Relaxed structures: P4/nmm ThOTe(001) on P21/m HfSe3(001)

6 cells of ThOTe(001) on 5 of HfSe3(001), with [120] along [120]; the film is strained by +0.8% and −3.0% in the plane and +2.7% along its normal. The learned potential PET-MAD placed the film on the substrate, for up to three pairs of terminations. DFT then relaxed up to 6 Å on each side of the interface, with the rest of the substrate held and the rest of the film rigid, and the same atoms of each slab alone.

The interface (30 Hf, 36 O, 90 Se, 36 Te and 36 Th atoms), relaxed in r2SCAN+rVV10:
228
Lattice="-7.4461 5.3766 0 -3.723 -10.7531 0 0 0 64" pbc="T T F"
Se -6.521 -8.61 7.039
Se -10.237 -5.59 7.018
Se -6.514 -5.59 7.018
Se -2.791 -5.59 7.018
Se -10.245 -3.234 7.039
Se -6.521 -3.234 7.039
Se -2.799 -3.234 7.039
Se -6.514 -0.213 7.018
Se -2.791 -0.213 7.018
Se -6.521 2.143 7.039
Hf -4.657 -9.793 8.639
Hf -8.38 -4.417 8.639
Hf -4.657 -4.417 8.639
Hf -8.38 0.96 8.639
Hf -4.657 0.96 8.639
Se -8.377 -7.104 9.629
Se -4.654 -7.104 9.629
Se -8.377 -1.727 9.629
Se -4.654 -1.727 9.629
Se -0.931 -1.727 9.629
Se -10.239 -4.42 10.609
Se -6.516 -4.42 10.609
Se -2.793 -4.42 10.609
Se -6.516 0.956 10.609
Se -2.793 0.956 10.609
Hf -6.515 -7.108 11.596
Hf -2.792 -7.108 11.596
Hf -6.515 -1.731 11.596
Hf -2.792 -1.731 11.596
Hf -6.515 3.645 11.596
Se -4.654 -8.302 13.194
Se -8.377 -5.937 13.226
Se -4.654 -5.937 13.226
Se -8.377 -2.925 13.194
Se -4.654 -2.925 13.194
Se -8.377 -0.561 13.226
Se -4.654 -0.561 13.226
Se -0.931 -0.561 13.226
Se -8.377 2.452 13.194
Se -4.654 2.452 13.194
Se -10.238 -4.363 16.436
Se -6.515 -4.363 16.436
Se -2.792 -4.363 16.436
Se -6.515 1.014 16.436
Se -2.792 1.014 16.436
Se -6.515 -7.375 16.468
Se -2.792 -7.375 16.468
Se -6.515 -1.999 16.468
Se -2.792 -1.999 16.468
Se -6.515 3.378 16.468
Hf -4.654 -8.569 18.066
Hf -8.377 -3.192 18.066
Hf -4.654 -3.192 18.066
Hf -8.377 2.184 18.066
Hf -4.654 2.184 18.066
Se -8.377 -5.878 19.045
Se -4.654 -5.878 19.045
Se -8.377 -0.501 19.045
Se -4.654 -0.501 19.045
Se -0.931 -0.501 19.045
Se -6.515 -8.568 20.032
Se -10.238 -3.192 20.032
Se -6.515 -3.192 20.032
Se -2.792 -3.192 20.032
Se -6.515 2.185 20.032
Hf -10.238 -5.877 21.011
Hf -6.515 -5.877 21.011
Hf -2.792 -5.877 21.011
Hf -6.515 -0.5 21.011
Hf -2.792 -0.5 21.011
Se -8.377 -7.071 22.609
Se -4.654 -7.071 22.609
Se -8.377 -4.706 22.641
Se -4.654 -4.706 22.641
Se -8.377 -1.694 22.609
Se -4.654 -1.694 22.609
Se -0.931 -1.694 22.609
Se -8.377 0.67 22.641
Se -4.654 0.67 22.641
Se -0.931 0.67 22.641
Se -6.515 -8.509 25.852
Se -6.515 -6.144 25.884
Se -2.792 -6.144 25.884
Se -10.238 -3.132 25.852
Se -6.515 -3.132 25.852
Se -2.792 -3.132 25.852
Se -6.515 -0.768 25.884
Se -2.792 -0.768 25.884
Se -6.515 2.244 25.852
Se -6.515 4.609 25.884
Hf -8.377 -7.338 27.481
Hf -4.654 -7.338 27.481
Hf -8.377 -1.961 27.481
Hf -4.654 -1.961 27.481
Hf -0.931 -1.961 27.481
Se -4.658 -10.029 28.448
Se -8.375 -4.646 28.445
Se -4.649 -4.651 28.457
Se -8.376 0.725 28.468
Se -4.657 0.734 28.462
Se -6.516 -7.339 29.447
Se -6.52 -1.961 29.449
Se -2.789 -1.961 29.447
Se -6.516 3.413 29.45
Se -2.789 -7.337 29.45
Hf -6.517 -4.662 30.416
Hf -2.797 -4.659 30.434
Hf -10.239 -4.647 30.406
Hf -6.513 0.733 30.438
Hf -2.788 0.741 30.424
Se -4.632 -8.819 31.992
Se -8.402 -5.857 31.976
Se -8.358 -3.498 32.041
Se -4.67 -3.465 32.013
Se -4.631 -0.476 31.981
Se -8.399 1.92 32.019
Se -4.664 -5.822 32.082
Se -8.363 -0.439 32.08
Se -0.936 -0.423 32.059
Se -4.652 1.879 32.125
Te -7.408 -5.884 35.603
Te -3.681 -4.094 35.611
Te -9.31 -2.309 35.604
Te -5.584 -0.521 35.605
Te -1.86 1.272 35.609
Te -7.411 3.078 35.6
Th -4.634 -6.787 37.205
Th -10.22 -4.995 37.208
Th -6.497 -3.203 37.206
Th -2.772 -1.41 37.208
Th -8.358 0.382 37.205
Th -4.636 2.175 37.202
O -3.707 -8.581 38.489
O -6.497 -7.683 38.5
O -2.772 -5.891 38.503
O -5.562 -4.993 38.488
O -8.357 -4.099 38.498
O -1.837 -3.201 38.489
O -4.634 -2.307 38.499
O -7.43 -1.412 38.488
O -0.911 -0.514 38.5
O -3.708 0.381 38.488
O -6.495 1.279 38.5
O -5.561 3.967 38.487
Th -7.426 -5.892 39.787
Th -3.703 -4.099 39.787
Th -9.289 -2.306 39.787
Th -5.565 -0.514 39.787
Th -1.843 1.279 39.787
Th -7.426 3.07 39.788
Te -4.634 -6.787 41.305
Te -10.219 -4.995 41.305
Te -6.496 -3.203 41.305
Te -2.773 -1.411 41.305
Te -8.357 0.382 41.305
Te -4.634 2.174 41.305
Te -7.429 -5.89 43.532
Te -3.706 -4.098 43.532
Te -9.291 -2.305 43.532
Te -5.568 -0.513 43.532
Te -1.845 1.279 43.532
Te -7.429 3.071 43.532
Th -4.637 -6.787 45.057
Th -10.221 -4.995 45.057
Th -6.498 -3.203 45.057
Th -2.775 -1.411 45.057
Th -8.36 0.381 45.057
Th -4.637 2.174 45.057
O -3.704 -8.578 46.352
O -6.496 -7.684 46.36
O -2.773 -5.892 46.36
O -5.565 -4.994 46.352
O -8.357 -4.1 46.36
O -1.842 -3.202 46.352
O -4.634 -2.308 46.36
O -7.427 -1.409 46.352
O -0.911 -0.516 46.36
O -3.704 0.383 46.352
O -6.496 1.277 46.36
O -5.565 3.967 46.352
Th -7.426 -5.891 47.654
Th -3.703 -4.098 47.654
Th -9.287 -2.306 47.654
Th -5.564 -0.514 47.654
Th -1.841 1.278 47.654
Th -7.426 3.07 47.654
Te -4.634 -6.787 49.18
Te -10.219 -4.995 49.18
Te -6.496 -3.203 49.18
Te -2.773 -1.411 49.18
Te -8.357 0.382 49.18
Te -4.634 2.174 49.18
Te -7.429 -5.89 51.406
Te -3.706 -4.098 51.406
Te -9.291 -2.305 51.406
Te -5.568 -0.513 51.406
Te -1.845 1.279 51.406
Te -7.429 3.071 51.406
Th -4.639 -6.787 52.91
Th -10.224 -4.995 52.91
Th -6.501 -3.203 52.91
Th -2.778 -1.41 52.91
Th -8.362 0.382 52.91
Th -4.639 2.174 52.91
O -3.704 -8.579 54.193
O -6.495 -7.684 54.204
O -2.772 -5.891 54.204
O -5.566 -4.994 54.193
O -8.357 -4.099 54.204
O -1.843 -3.202 54.193
O -4.634 -2.307 54.204
O -7.427 -1.41 54.193
O -0.911 -0.515 54.204
O -3.704 0.382 54.193
O -6.495 1.277 54.204
O -5.566 3.967 54.193
Th -7.429 -5.89 55.465
Th -3.706 -4.098 55.465
Th -9.29 -2.306 55.465
Th -5.567 -0.514 55.465
Th -1.844 1.279 55.465
Th -7.429 3.071 55.465
Te -4.636 -6.788 57.038
Te -10.221 -4.996 57.038
Te -6.498 -3.204 57.038
Te -2.775 -1.412 57.038
Te -8.359 0.381 57.038
Te -4.636 2.173 57.038

The strained slab of P4/nmm ThOTe(001) alone (36 O, 36 Te and 36 Th atoms), relaxed in r2SCAN+rVV10:
108
Lattice="-7.4461 5.3766 0 -3.723 -10.7531 0 0 0 34.56" pbc="T T F"
Te -7.426 -5.893 6.526
Te -3.703 -4.1 6.526
Te -9.287 -2.308 6.526
Te -5.564 -0.516 6.526
Te -1.841 1.276 6.526
Te -7.426 3.068 6.525
Th -4.634 -6.788 8.134
Th -10.219 -4.996 8.134
Th -6.496 -3.204 8.134
Th -2.772 -1.412 8.134
Th -8.357 0.381 8.134
Th -4.634 2.173 8.134
O -3.702 -8.581 9.414
O -6.495 -7.684 9.425
O -2.772 -5.892 9.425
O -5.564 -4.997 9.414
O -8.356 -4.1 9.425
O -1.841 -3.205 9.414
O -4.633 -2.308 9.425
O -7.425 -1.412 9.414
O -0.91 -0.516 9.425
O -3.702 0.38 9.414
O -6.495 1.277 9.425
O -5.564 3.964 9.414
Th -7.426 -5.892 10.716
Th -3.703 -4.1 10.716
Th -9.288 -2.308 10.716
Th -5.565 -0.516 10.716
Th -1.842 1.276 10.716
Th -7.426 3.069 10.717
Te -4.634 -6.789 12.232
Te -10.218 -4.996 12.232
Te -6.495 -3.204 12.232
Te -2.772 -1.412 12.232
Te -8.357 0.38 12.232
Te -4.634 2.172 12.232
Te -7.429 -5.891 14.459
Te -3.706 -4.099 14.459
Te -9.29 -2.307 14.459
Te -5.567 -0.515 14.459
Te -1.844 1.278 14.459
Te -7.429 3.07 14.459
Th -4.636 -6.789 15.984
Th -10.221 -4.997 15.984
Th -6.498 -3.204 15.984
Th -2.775 -1.412 15.984
Th -8.359 0.38 15.984
Th -4.636 2.172 15.984
O -3.703 -8.579 17.279
O -6.495 -7.686 17.287
O -2.772 -5.894 17.287
O -5.564 -4.995 17.279
O -8.357 -4.101 17.287
O -1.841 -3.203 17.279
O -4.633 -2.309 17.287
O -7.426 -1.411 17.279
O -0.91 -0.517 17.287
O -3.703 0.381 17.279
O -6.495 1.275 17.287
O -5.564 3.966 17.279
Th -7.425 -5.892 18.581
Th -3.702 -4.1 18.581
Th -9.287 -2.307 18.581
Th -5.564 -0.515 18.581
Th -1.841 1.277 18.581
Th -7.425 3.069 18.581
Te -4.634 -6.789 20.107
Te -10.218 -4.996 20.107
Te -6.495 -3.204 20.107
Te -2.772 -1.412 20.107
Te -8.357 0.38 20.107
Te -4.634 2.172 20.107
Te -7.429 -5.891 22.333
Te -3.706 -4.099 22.333
Te -9.29 -2.307 22.333
Te -5.567 -0.515 22.333
Te -1.844 1.278 22.333
Te -7.429 3.07 22.333
Th -4.639 -6.788 23.837
Th -10.223 -4.996 23.837
Th -6.5 -3.204 23.837
Th -2.777 -1.412 23.837
Th -8.362 0.38 23.837
Th -4.639 2.173 23.837
O -3.703 -8.58 25.12
O -6.495 -7.685 25.131
O -2.772 -5.893 25.131
O -5.565 -4.996 25.12
O -8.356 -4.101 25.131
O -1.842 -3.204 25.12
O -4.633 -2.309 25.131
O -7.426 -1.411 25.12
O -0.91 -0.516 25.131
O -3.703 0.381 25.12
O -6.495 1.276 25.131
O -5.565 3.965 25.12
Th -7.428 -5.891 26.392
Th -3.705 -4.099 26.392
Th -9.29 -2.307 26.392
Th -5.567 -0.515 26.392
Th -1.844 1.277 26.392
Th -7.428 3.07 26.392
Te -4.636 -6.789 27.965
Te -10.22 -4.997 27.965
Te -6.497 -3.205 27.965
Te -2.774 -1.413 27.965
Te -8.359 0.379 27.965
Te -4.636 2.172 27.965
